Relaxed structures from a DFT study of an O vacancy in a stack of amorphous Al2O3 between Mo(110) electrodes with 6.2 more O per nm²

They can include metastable forms and reference structures, such as a clean host or a free molecule. Learned potentials proposed many of the starting structures, and made any amorphous part.

A periodic cell (Al66Mo80O112), relaxed in r2SCAN:
258
Lattice="10.3305 0 0 -0.961 10.8722 0 -0.2995 -0.2662 28.168" pbc="T T T"
Mo 1.632 2.451 0.015
Mo 9.394 2.974 0.026
Mo 6.52 3.829 0.015
Mo 8.814 5.825 0.035
Mo 6.908 1.122 0.115
Mo 4.271 1.677 0.116
Mo 1.077 5.275 0.105
Mo 3.443 9.932 0.062
Mo 0.844 10.612 0.101
Mo 3.593 7.249 0.19
Mo -0.436 9.567 2.133
Mo 7.285 10.173 2.136
Mo 2.96 0.714 2.222
Mo 7.961 2.019 2.22
Mo 2.696 3.441 2.183
Mo 7.707 4.789 2.194
Mo 2.444 6.144 2.227
Mo -0.207 6.883 2.231
Mo 7.468 7.521 2.176
Mo 4.855 8.171 2.203
Mo 0.31 1.399 2.256
Mo 5.337 2.723 2.26
Mo 0.02 4.083 2.257
Mo 5.085 5.445 2.254
Mo 2.17 8.877 2.281
Mo 4.639 10.825 2.257
Mo 9.419 0.372 4.422
Mo 3.905 4.442 4.448
Mo 6.305 6.487 4.42
Mo 1.009 7.86 4.423
Mo 8.684 8.55 4.441
Mo 6.821 1.041 4.472
Mo 4.159 1.716 4.471
Mo 1.506 2.408 4.455
Mo 9.182 3.114 4.46
Mo 6.556 3.74 4.468
Mo 1.244 5.156 4.46
Mo 8.928 5.815 4.472
Mo 3.653 7.173 4.462
Mo 6.061 9.212 4.465
Mo 3.439 9.878 4.47
Mo 0.77 10.56 4.46
Mo 5.071 5.422 6.634
Mo 7.49 7.55 6.63
Mo -0.441 9.57 6.623
Mo 2.978 0.673 6.721
Mo 0.301 1.407 6.666
Mo 7.999 2.026 6.721
Mo 5.388 2.682 6.69
Mo 2.7 3.404 6.654
Mo 0.035 4.106 6.71
Mo 7.714 4.791 6.687
Mo 2.441 6.122 6.663
Mo -0.228 6.849 6.722
Mo 4.871 8.126 6.711
Mo 2.219 8.831 6.722
Mo 7.249 10.237 6.747
Mo 4.673 10.806 6.795
Mo 8.822 5.958 8.77
Mo 6.144 6.208 8.796
Mo 0.977 7.976 8.814
Mo 9.688 0.492 8.876
Mo 4.217 1.623 8.869
Mo 1.583 2.364 8.903
Mo 9.225 3.313 8.91
Mo 6.645 3.578 8.937
Mo 3.943 4.258 8.858
Mo 1.347 5.121 8.861
Mo 8.744 8.77 8.909
Mo 0.906 10.536 8.884
Mo 6.041 8.798 8.952
Mo 3.548 9.699 8.979
Mo 3.571 7.094 9.071
Mo 6.874 1.103 9.168
O 7.493 7.394 10.05
O -0.303 4.992 10.133
O 7.165 10.299 10.137
O 2.634 1.125 10.226
O 1.724 6.667 10.241
O 5.022 0.347 10.28
O -0.041 2.161 10.289
O 2.32 3.85 10.26
O 4.592 5.691 10.263
O 4.543 8.483 10.542
O 6.524 4.188 10.966
Al 0.231 6.523 11.381
O 7.293 1.447 11.475
Al 3.713 0.363 11.613
Al 2.739 3.229 11.831
Al 5.282 5.136 11.845
Al 7.588 7.236 11.823
Al 8.172 -0.046 11.887
Al -0.081 2.158 12.064
Al 7.304 3.068 12.071
O 8.92 6.193 12.149
O 0.439 8.197 12.103
O 4.006 2.051 12.179
O 9.882 0.433 12.255
O 5.917 6.772 12.311
O 8.005 8.901 12.319
Al 4.61 8.133 12.407
O 1.297 10.46 12.382
O 8.996 3.345 12.543
Al -0.392 9.786 12.487
O 3.67 4.587 12.639
O 3.688 9.903 12.633
O 0.884 5.484 12.699
O 3.066 7.298 12.726
Al 2.008 8.817 12.825
O 1.407 2.72 12.895
O 6.069 3.799 13.318
Al 9.56 4.89 13.365
Al 2.478 5.763 13.395
O 6.571 10.523 13.584
Al 4.684 2.642 13.695
Al 7.757 9.296 14.073
Al 4.775 10.428 14.092
O 5.063 8.559 14.164
O 5.61 1.332 14.313
O -0.828 9.599 14.285
O 8.143 5.344 14.413
O 1.729 8.624 14.542
Al 1.728 3.201 14.764
O 0.064 4.065 14.803
O 3.37 2.462 14.879
Al 6.765 4.314 14.924
O 2.249 5.067 15.02
O 7.409 7.926 15.071
O 7.983 3.032 15.431
O -0.189 6.933 15.426
Al 0.161 8.708 15.486
Al 8.405 6.571 15.601
O 3.697 10.452 15.586
O 5.886 5.827 15.655
Al 5.613 7.683 15.664
Al 2.833 8.996 15.872
Al 4.676 1.444 15.976
O 5.553 3.363 16.089
Al 0.804 5.564 16.106
O 0.957 2.313 16.228
Al 9.598 3.155 16.25
O 3.893 7.683 16.353
O 1.375 9.277 16.809
Al 7.105 2.613 16.917
O 6.331 9.107 17.021
O 9.222 9.118 16.992
O 6.16 1.112 17.092
O -0.446 4.701 17.152
Al 5.564 4.929 17.237
O 8.103 6.644 17.325
O 1.711 6.389 17.43
O 3.475 1.352 17.46
O 8.761 2.112 17.591
Al 1.749 1.72 17.671
Al 7.791 8.346 17.676
O 7.119 4.216 17.801
Al 3.556 6.662 17.779
O 3.868 4.787 17.949
Al 5.687 10.492 17.913
Al 0.218 9.562 18.031
O 5.423 6.624 18.101
Al 8.671 5.228 18.486
O 1.14 0.329 18.606
O 4.178 9.928 18.614
Al 4.138 0.494 18.86
O 1.732 2.958 18.969
Al 1.122 6.79 19.065
O 7.533 0.338 19.308
Al 8.479 1.945 19.329
O 2.951 7.575 19.27
Al 3.086 4.091 19.374
O 0.31 8.518 19.421
O -0.526 6.328 19.502
O 7.58 8.194 19.476
Al 6.269 6.857 19.613
O 9.248 3.764 19.701
O 7.448 5.64 19.901
O 2.141 10.339 19.894
O 5.027 1.401 20.012
O 2.066 5.457 20.029
Al 0.45 3.061 20.187
Al 3.366 9.099 20.163
O -0.344 1.422 20.327
O 7.142 2.719 20.302
Al 9.176 7.846 20.37
Al 1.469 -0.088 20.451
O 4.929 6.66 20.748
Al 6.459 0.423 20.802
Al 7.727 4.285 20.934
Al 3.155 6.551 20.949
Al 5.419 2.823 21.07
O 4.731 9.675 21.169
O -0.84 9.825 21.282
O 2.605 8.092 21.679
Al 9.493 0.486 21.84
O 1.996 0.851 21.805
O 1.079 3.553 21.796
O 6.075 4.392 21.85
O 6.913 10.577 21.93
Al 2.888 3.786 22.129
O 6.027 1.535 22.224
O 9.063 7.53 22.171
O 8.845 4.708 22.284
O 8.912 2.114 22.447
O 3.45 5.465 22.374
Al 5.301 5.927 22.424
Al 5.859 9.208 22.457
O 6.251 7.5 22.681
Al -0.375 3.469 22.831
Al -0.992 9.154 23.114
Al 3.01 0.898 23.189
Al 7.378 1.935 23.231
O 3.678 2.597 23.167
Al 8.908 6.141 23.282
Al 2.203 8.535 23.335
O -0.121 0.129 23.48
O 2.824 10.174 23.653
O 0.504 8.561 23.863
O 5.347 9.241 24.17
O 7.1 3.317 24.294
O 0.021 5.781 24.278
O 5.13 5.887 24.311
O 7.928 8.995 24.322
O 0.135 3.022 24.414
O 7.594 6.148 24.436
O 7.403 0.861 24.618
O 2.508 7.294 24.59
Al 6.603 7.709 24.554
Al 0.489 1.262 24.74
O 2.221 1.335 24.735
O 2.565 4.319 24.876
Al 4.118 10.277 24.942
Al 6.446 4.808 25.051
Al 3.486 5.858 25.054
Al 3.542 2.683 25.157
Al 0.684 7.261 25.201
Al 7.543 10.512 25.243
O 4.848 1.15 25.253
Al 0.822 4.453 25.353
Al 6.305 2.155 25.481
O 5.124 3.576 25.721
O 9.926 0.426 25.998
O 1.189 5.976 26.45
O 6.582 7.751 26.447
O -0.371 8.084 26.455
O 4.126 9.465 26.495
O 7.023 5.001 26.807
O 4.063 5.897 26.763
O 7.302 2.322 26.941
O 0.35 3.49 26.855
O 6.77 10.42 26.907
O 2.98 2.641 26.959
Mo 8.382 7.937 27.885
Mo 5.882 6.376 27.97
Mo 5.679 8.944 27.975
Mo 9.378 0.272 28.079
Mo 3.811 4.251 28.164
Mo 0.689 7.539 28.163

A periodic cell (Al66Mo80O112), relaxed in r2SCAN:
258
Lattice="10.3305 0 0 -0.961 10.8722 0 -0.2995 -0.2662 28.168" pbc="T T T"
Mo 9.379 2.96 0.044
Mo 0.975 7.932 0.02
Mo 6.904 1.147 0.138
Mo 1.603 2.507 0.063
Mo 6.535 3.858 0.063
Mo 4.081 4.553 0.095
Mo 1.158 5.435 0.078
Mo 3.455 9.999 0.056
Mo 4.264 1.744 0.194
Mo 3.572 7.301 0.206
Mo 0.878 10.685 0.151
Mo 2.678 3.514 2.223
Mo 0.031 4.158 2.225
Mo 7.711 4.837 2.19
Mo 2.428 6.229 2.244
Mo -0.213 6.942 2.235
Mo 7.478 7.572 2.165
Mo 4.852 8.228 2.21
Mo -0.44 9.622 2.166
Mo 7.282 10.225 2.164
Mo 5.603 0.01 2.279
Mo 2.96 0.78 2.258
Mo 0.305 1.45 2.295
Mo 7.964 2.074 2.253
Mo 5.336 2.773 2.303
Mo 5.086 5.511 2.281
Mo 2.186 8.952 2.319
Mo 6.297 6.546 4.426
Mo 8.677 8.606 4.45
Mo 9.413 0.427 4.451
Mo 6.809 1.1 4.495
Mo 4.151 1.779 4.502
Mo 1.494 2.473 4.47
Mo 9.169 3.174 4.474
Mo 6.553 3.805 4.484
Mo 3.891 4.508 4.468
Mo 1.226 5.223 4.47
Mo 8.927 5.879 4.468
Mo 3.645 7.233 4.476
Mo 1 7.928 4.455
Mo 6.055 9.266 4.474
Mo 3.43 9.94 4.489
Mo 0.76 10.621 4.492
Mo 5.058 5.481 6.639
Mo 7.48 7.612 6.637
Mo 2.967 0.734 6.748
Mo 0.289 1.475 6.681
Mo 7.987 2.09 6.732
Mo 5.371 2.74 6.716
Mo 2.685 3.47 6.664
Mo 0.017 4.172 6.715
Mo 7.697 4.851 6.696
Mo 2.425 6.187 6.673
Mo -0.249 6.915 6.732
Mo 4.852 8.189 6.717
Mo 2.201 8.888 6.729
Mo -0.451 9.647 6.672
Mo 5.622 -0.006 6.809
Mo 7.236 10.294 6.753
Mo 8.798 6.024 8.773
Mo 6.115 6.265 8.788
Mo 0.954 8.042 8.832
Mo 9.67 0.569 8.881
Mo 4.187 1.686 8.888
Mo 1.561 2.432 8.908
Mo 9.198 3.376 8.916
Mo 6.639 3.639 8.947
Mo 3.914 4.31 8.869
Mo 1.325 5.187 8.857
Mo 8.693 8.854 8.925
Mo 0.931 10.584 8.923
Mo 6.021 8.851 8.955
Mo 3.503 9.764 8.997
Mo 6.863 1.145 9.148
Mo 3.546 7.149 9.069
O -0.327 5.049 10.144
O 7.471 7.413 10.055
O 7.172 10.317 10.139
O 1.703 6.72 10.246
O 5.027 0.398 10.276
O -0.065 2.217 10.291
O 2.284 3.943 10.251
O 4.578 5.751 10.259
O 2.62 1.405 10.418
O 4.531 8.527 10.552
O 6.514 4.212 10.991
Al 0.194 6.519 11.358
O 7.282 1.462 11.491
Al 3.734 0.335 11.605
Al 2.788 2.992 11.657
Al 5.246 5.148 11.816
Al 7.563 7.243 11.815
Al 8.165 -0.021 11.877
Al -0.072 2.168 12.059
Al 7.297 3.081 12.072
O 0.411 8.173 12.118
O 8.884 6.197 12.162
O 9.878 0.446 12.259
O 4.092 1.96 12.266
O 5.897 6.778 12.327
O 8.007 8.909 12.308
O 1.297 10.431 12.339
Al 4.599 8.139 12.392
Al -0.402 9.782 12.424
O 8.995 3.34 12.56
O 3.678 4.492 12.583
O 3.69 9.899 12.644
O 0.849 5.486 12.689
O 3.067 7.267 12.709
Al 1.995 8.785 12.775
O 1.446 2.698 12.871
Al 9.543 4.895 13.332
Al 2.487 5.682 13.287
O 6.093 3.789 13.353
O 6.567 10.527 13.583
Al 4.704 2.654 13.721
Al 7.772 9.316 14.047
Al 4.771 10.453 14.089
O 5.041 8.575 14.167
O -0.815 9.606 14.264
O 5.641 1.351 14.388
O 8.161 5.333 14.431
O 1.739 8.632 14.505
Al 1.757 3.177 14.694
O 0.07 4.066 14.803
O 3.397 2.467 14.925
Al 6.784 4.306 14.929
O 2.254 5.053 14.965
O 7.418 7.941 15.043
O -0.196 6.92 15.434
Al 0.171 8.673 15.405
O 7.995 3.036 15.465
Al 8.377 6.578 15.596
Al 5.637 7.704 15.616
O 3.677 10.464 15.606
O 5.936 5.852 15.687
Al 2.835 8.994 15.828
Al 4.682 1.449 15.999
Al 0.75 5.493 15.976
O 5.581 3.399 16.134
O 0.992 2.319 16.217
Al 9.613 3.128 16.252
O 3.903 7.694 16.334
O 1.356 9.124 16.802
Al 7.123 2.615 16.949
O 6.299 9.068 17.004
O 9.157 9.121 16.984
O 6.162 1.129 17.125
O -0.415 4.666 17.171
Al 5.609 4.925 17.252
O 8.114 6.621 17.328
O 3.503 1.394 17.514
O 1.685 6.125 17.508
O 8.801 2.086 17.585
Al 1.776 1.73 17.668
Al 7.752 8.312 17.69
Al 3.755 6.776 17.799
O 7.132 4.185 17.887
O 3.868 4.904 17.885
Al 0.17 9.6 17.932
Al 5.69 10.479 17.883
O 5.521 6.639 18.137
Al 2.266 4.663 18.496
Al 8.696 5.226 18.527
O 1.202 0.325 18.574
O 4.178 10.002 18.617
Al 4.207 0.61 18.946
O 1.647 3.063 18.899
Al 1.094 6.986 19.058
O 7.595 0.263 19.243
O 2.96 7.635 19.176
Al 8.576 1.838 19.311
O -0.552 6.49 19.447
O 0.357 8.684 19.425
O 7.559 8.185 19.497
O 9.281 3.783 19.718
Al 6.318 6.827 19.683
O 1.918 5.56 19.976
O 7.465 5.583 19.964
O 2.253 10.421 20.003
O 5.022 1.586 20.114
Al 3.46 9.141 20.156
O -0.294 1.397 20.304
Al 0.458 3.048 20.272
Al 9.135 7.934 20.426
Al 0.539 10.57 20.38
O 7.353 2.418 20.496
O 4.911 6.638 20.718
Al 6.641 0.544 20.803
Al 7.666 4.131 20.908
Al 3.143 6.507 20.862
O 4.836 9.741 21.119
O -0.862 9.693 21.265
Al 5.233 2.642 21.539
O 2.641 8.074 21.585
O 1.757 0.736 21.763
O 5.946 4.276 21.768
Al 9.683 0.462 21.873
O 1.038 3.596 21.897
O 7.035 10.594 21.938
O 3.42 5.365 22.197
O 9 7.461 22.187
O 8.72 4.613 22.292
O 6.089 1.373 22.397
Al 5.241 5.885 22.416
Al 5.915 9.235 22.43
O 9.067 2.032 22.533
O 3.691 2.517 22.481
Al 2.62 3.913 22.72
O 6.198 7.478 22.662
Al -0.43 3.496 22.945
Al 2.993 0.845 22.964
Al 2.215 8.493 23.248
Al -1.006 9.053 23.162
Al 7.523 1.813 23.277
Al 8.82 6.062 23.266
O -0.026 -0.006 23.525
O 2.797 10.154 23.537
O 0.523 8.42 23.782
O 5.343 9.248 24.119
O -0.027 5.591 24.2
O 7.148 3.263 24.258
O 5.018 5.78 24.267
O 7.92 8.939 24.348
O 7.509 6.111 24.41
O 2.57 7.246 24.447
O 2.334 1.405 24.525
O 0.166 2.895 24.464
O 2.608 4.126 24.521
Al 6.556 7.701 24.554
O 7.523 0.822 24.699
Al 0.586 1.152 24.746
Al 4.088 10.23 24.886
Al 6.388 4.753 25.028
O 4.887 1.117 25.121
Al 0.771 7.105 25.112
Al 3.378 5.808 25.168
Al 3.63 2.49 25.329
Al 0.826 4.308 25.349
Al 7.627 10.451 25.324
Al 6.36 2.107 25.469
O 5.111 3.495 25.594
O -0.262 0.312 26.031
O 1.555 5.744 26.126
O 6.525 7.753 26.421
O -0.251 7.864 26.375
O 4.092 9.471 26.454
O 6.963 4.984 26.779
O 4.106 5.872 26.795
O 2.935 2.675 26.948
O 0.303 3.554 26.904
O 6.82 10.416 26.948
O 7.283 2.347 26.952
Mo 8.344 7.899 27.846
Mo 5.875 6.372 27.978
Mo 5.662 8.965 27.984
Mo 9.387 0.296 28.137
Mo 8.53 5.6 28.148

A periodic cell (Al66Mo80O112), relaxed in HSE06:
258
Lattice="10.3305 0 0 -0.961 10.8722 0 -0.2995 -0.2662 28.168" pbc="T T T"
Mo 0.968 7.917 0.049
Mo 1.602 2.514 0.084
Mo 9.401 2.943 0.065
Mo 6.541 3.867 0.089
Mo 4.112 4.548 0.108
Mo 1.163 5.454 0.114
Mo 3.478 9.978 0.095
Mo 6.909 1.185 0.171
Mo 4.264 1.772 0.218
Mo 3.59 7.304 0.232
Mo 0.886 10.697 0.195
Mo 2.685 3.514 2.228
Mo 0.03 4.159 2.225
Mo 7.708 4.843 2.208
Mo 2.431 6.226 2.25
Mo 7.483 7.58 2.188
Mo 4.851 8.229 2.226
Mo -0.429 9.634 2.186
Mo 7.283 10.229 2.188
Mo 5.598 0.01 2.288
Mo 2.967 0.78 2.255
Mo 0.31 1.455 2.309
Mo 7.963 2.075 2.267
Mo 5.335 2.774 2.314
Mo 5.085 5.509 2.293
Mo -0.212 6.948 2.255
Mo 2.182 8.946 2.339
Mo 9.417 0.432 4.449
Mo 6.301 6.551 4.43
Mo 1.009 7.929 4.445
Mo 6.82 1.109 4.493
Mo 4.16 1.784 4.503
Mo 1.498 2.472 4.466
Mo 9.177 3.177 4.479
Mo 6.561 3.812 4.484
Mo 3.898 4.511 4.463
Mo 1.235 5.226 4.475
Mo 8.938 5.879 4.473
Mo 3.651 7.234 4.482
Mo 8.678 8.61 4.46
Mo 6.058 9.273 4.476
Mo 3.438 9.941 4.482
Mo 0.759 10.622 4.498
Mo 5.071 5.486 6.638
Mo 7.489 7.619 6.619
Mo 2.973 0.73 6.733
Mo 0.293 1.476 6.678
Mo 7.987 2.093 6.713
Mo 5.376 2.742 6.707
Mo 2.693 3.471 6.66
Mo 0.021 4.169 6.708
Mo 7.699 4.863 6.688
Mo 2.426 6.184 6.658
Mo -0.251 6.914 6.726
Mo 4.86 8.196 6.702
Mo 2.199 8.887 6.728
Mo -0.449 9.64 6.651
Mo 7.237 10.299 6.733
Mo 5.618 -0.009 6.794
Mo 8.799 6.01 8.742
Mo 9.671 0.555 8.849
Mo 3.881 4.314 8.848
Mo 1.322 5.181 8.832
Mo 6.095 6.295 8.771
Mo 0.968 8.051 8.803
Mo 4.18 1.687 8.866
Mo 1.568 2.435 8.887
Mo 9.197 3.385 8.89
Mo 6.633 3.639 8.917
Mo 6.021 8.847 8.929
Mo 8.685 8.868 8.896
Mo 0.922 10.607 8.881
Mo 3.551 7.164 9.037
Mo 3.52 9.774 8.966
Mo 6.839 1.187 9.132
O 7.481 7.415 10.009
O -0.324 5.037 10.101
O 7.223 10.285 10.094
O 5.017 0.399 10.243
O -0.068 2.209 10.246
O 2.273 3.937 10.219
O 4.579 5.756 10.206
O 1.703 6.717 10.198
O 2.618 1.386 10.37
O 4.509 8.527 10.507
O 6.494 4.202 10.962
Al 0.192 6.512 11.323
O 7.295 1.447 11.427
Al 3.724 0.323 11.575
Al 2.791 2.996 11.63
Al 8.18 -0.037 11.83
Al 5.231 5.152 11.767
Al 7.566 7.234 11.769
Al -0.071 2.162 12.017
Al 7.294 3.068 12.026
O 8.881 6.183 12.125
O 0.412 8.161 12.092
O 9.883 0.437 12.228
O 4.075 1.945 12.247
O 5.891 6.782 12.274
O 8.016 8.891 12.279
O 1.298 10.414 12.319
Al 4.587 8.136 12.361
Al -0.401 9.767 12.399
O 8.99 3.327 12.527
O 3.675 4.498 12.541
O 3.689 9.883 12.618
O 0.841 5.479 12.659
O 3.061 7.26 12.689
O 1.443 2.699 12.839
Al 1.986 8.772 12.763
O 6.101 3.753 13.335
Al 9.538 4.884 13.307
Al 2.476 5.674 13.26
O 6.558 10.501 13.526
Al 4.71 2.625 13.701
Al 7.768 9.3 14.012
Al 4.766 10.43 14.066
O 5.035 8.559 14.15
O -0.822 9.591 14.241
O 5.639 1.325 14.376
O 8.159 5.325 14.409
O 1.729 8.618 14.494
Al 1.757 3.176 14.676
O 0.066 4.056 14.788
O 3.401 2.463 14.905
Al 6.791 4.285 14.91
O 2.242 5.048 14.937
O 7.415 7.944 15.037
O -0.209 6.911 15.426
Al 0.157 8.666 15.4
O 8.002 3.028 15.465
Al 8.36 6.565 15.587
Al 5.639 7.704 15.609
O 3.674 10.449 15.588
O 5.957 5.853 15.682
Al 2.828 8.981 15.813
Al 4.685 1.427 15.988
Al 0.739 5.485 15.963
O 5.591 3.399 16.121
O 1.001 2.328 16.216
Al 9.616 3.125 16.251
O 3.909 7.694 16.337
O 1.352 9.125 16.785
Al 7.126 2.614 16.947
O 6.31 9.073 17.015
O 9.168 9.112 16.979
O 6.163 1.124 17.12
O -0.421 4.662 17.161
Al 5.621 4.928 17.239
O 8.119 6.614 17.323
O 3.508 1.386 17.512
O 1.678 6.112 17.507
O 8.799 2.088 17.593
Al 1.781 1.728 17.665
Al 7.762 8.304 17.686
Al 3.771 6.78 17.807
O 7.133 4.181 17.883
O 3.877 4.913 17.874
Al 0.18 9.592 17.934
Al 5.703 10.485 17.895
O 5.532 6.635 18.139
Al 2.279 4.665 18.492
Al 8.695 5.217 18.526
O 1.193 0.325 18.569
O 4.197 10.008 18.638
Al 4.213 0.608 18.949
O 1.655 3.065 18.899
Al 1.091 6.968 19.059
O 2.97 7.63 19.186
O 7.595 0.281 19.257
Al 8.578 1.859 19.325
O 0.349 8.657 19.413
O -0.548 6.467 19.463
O 7.571 8.169 19.496
O 9.287 3.767 19.725
Al 6.327 6.816 19.685
O 1.937 5.558 19.975
O 7.468 5.568 19.966
O 2.236 10.407 19.966
O 5.014 1.58 20.134
Al 3.454 9.146 20.166
O -0.284 1.396 20.33
Al 0.471 3.048 20.278
Al 9.145 7.928 20.428
Al 0.534 10.602 20.389
O 7.348 2.426 20.509
O 4.927 6.636 20.734
Al 6.634 0.545 20.814
Al 7.663 4.132 20.93
Al 3.155 6.513 20.867
O 4.819 9.748 21.143
O -0.853 9.699 21.264
Al 5.235 2.642 21.555
O 2.647 8.075 21.602
O 1.814 0.734 21.77
O 5.947 4.277 21.787
Al 9.646 0.45 21.883
O 1.039 3.591 21.91
O 7.022 10.574 21.946
O 3.418 5.367 22.204
O 8.991 7.468 22.202
O 8.723 4.614 22.316
O 6.092 1.374 22.409
Al 5.234 5.884 22.442
O 3.701 2.527 22.514
Al 5.891 9.239 22.457
O 9.039 2.023 22.56
Al 2.623 3.917 22.74
O 6.169 7.485 22.708
Al -0.433 3.48 22.947
Al 3.005 0.851 23.003
Al -1.005 9.059 23.176
Al 7.498 1.83 23.321
Al 8.814 6.068 23.292
Al 2.213 8.492 23.269
O -0.015 0.001 23.515
O 2.795 10.152 23.577
O 0.52 8.419 23.801
O -0.044 5.613 24.245
O 5.346 9.268 24.155
O 7.111 3.27 24.3
O 4.997 5.757 24.291
O 7.493 6.116 24.432
O 7.921 8.957 24.372
O 0.153 2.907 24.479
O 2.6 4.127 24.543
O 2.562 7.247 24.474
O 2.317 1.415 24.55
Al 6.563 7.72 24.582
O 7.495 0.83 24.737
Al 0.568 1.155 24.753
Al 4.089 10.253 24.916
O 4.866 1.143 25.129
Al 6.369 4.764 25.07
Al 0.769 7.112 25.143
Al 3.364 5.808 25.203
Al 3.609 2.507 25.358
Al 0.806 4.316 25.378
Al 7.596 10.456 25.363
Al 6.338 2.119 25.521
O 5.095 3.507 25.666
O -0.287 0.323 26.036
O 1.556 5.741 26.152
O -0.236 7.879 26.419
O 6.529 7.766 26.456
O 4.112 9.534 26.498
O 6.962 4.998 26.826
O 4.107 5.884 26.829
O 0.295 3.557 26.938
O 7.293 2.367 26.985
O 2.921 2.686 26.984
O 6.822 10.434 27.001
Mo 8.353 7.872 27.864
Mo 5.868 6.394 28.006
Mo 5.664 8.974 28.017
Mo 9.385 0.327 28.153
Mo 8.527 5.631 28.157
